Relaxed surfaces of Sc5GeTe5 (C2/m)

Miller indices refer to the conventional cell with roughly a = 13.0 Å, b = 5.8 Å, c = 8.2 Å, beta = 108.7°. A slab's termination, or an adsorbate's site, needn't be the most stable one. Unless it was free, the lattice is the bulk crystal's, which may come from another functional.

A (20-1) slab (2 Ge, 10 Sc and 10 Te atoms), relaxed in r2SCAN+rVV10 with the first 11 atoms held:
22
Lattice="5.7859 0 0 2.8929 8.6226 0 0 0 23.7896" pbc="T T F"
Sc 2.893 0.006 10.22
Te 5.786 0.037 10.405
Te 2.893 2.864 10.389
Te 5.786 5.692 10.373
Sc 2.893 5.723 10.559
Te 2.893 0.021 13.231
Sc 2.893 3.027 13.247
Te 5.786 2.814 13.328
Ge 2.893 5.729 13.28
Sc 5.786 5.729 13.28
Sc 2.893 8.431 13.313
Te 5.786 2.904 6.956
Te 2.893 5.73 7.346
Ge 5.786 8.611 7.479
Sc 5.786 0.049 7.594
Sc 2.893 2.659 7.61
Sc 5.786 5.939 7.596
Sc 2.893 5.78 15.886
Sc 5.786 2.754 16.102
Te 2.893 8.583 16.223
Te 2.893 2.896 16.267
Te 5.786 5.651 16.288

A (001) slab (4 Ge, 20 Sc and 20 Te atoms), relaxed in r2SCAN+rVV10:
44
Lattice="7.0825 0 0 -2.3559 10.5624 0 0 0 30.321" pbc="T T F"
Te 2.278 2.143 7.376
Te 5.843 0.449 8.624
Te 1.104 5.923 8.646
Sc 0.221 3.05 8.909
Sc 2.344 8.457 9.168
Te 4.766 4.274 9.849
Sc 3.392 1.666 9.855
Te -0.089 9.498 9.968
Sc -1.164 6.859 10.317
Sc 7.025 0.012 11.293
Ge 1.213 2.628 11.314
Sc 2.382 5.283 11.254
Ge 3.604 7.89 11.358
Te 4.669 1.083 12.545
Sc 6.057 3.617 12.487
Sc 1.35 8.914 12.574
Te 0.087 6.295 12.788
Sc 2.266 2.15 13.756
Te 3.601 4.725 13.833
Sc 4.657 7.43 13.817
Te -1.122 10.012 13.87
Te -0.05 3.109 15.137
Te 2.399 8.518 15.184
Te 3.471 1.614 16.451
Sc 4.774 4.197 16.504
Te -1.252 6.902 16.488
Sc 0.083 9.477 16.565
Te 2.262 5.331 17.533
Sc 0.999 2.712 17.747
Sc 3.375 8.01 17.834
Te -2.32 10.544 17.776
Sc 4.763 1.053 19.028
Ge 5.827 3.737 18.963
Ge 1.136 8.999 19.006
Sc -0.034 6.343 19.067
Sc 3.513 4.768 20.004
Te 2.438 2.129 20.353
Te 4.666 7.352 20.472
Sc -1.043 9.961 20.466
Sc 0.005 3.169 21.153
Sc 2.128 8.576 21.411
Te 5.944 0.615 21.697
Te 1.245 5.703 21.675
Te 0.071 9.483 22.945
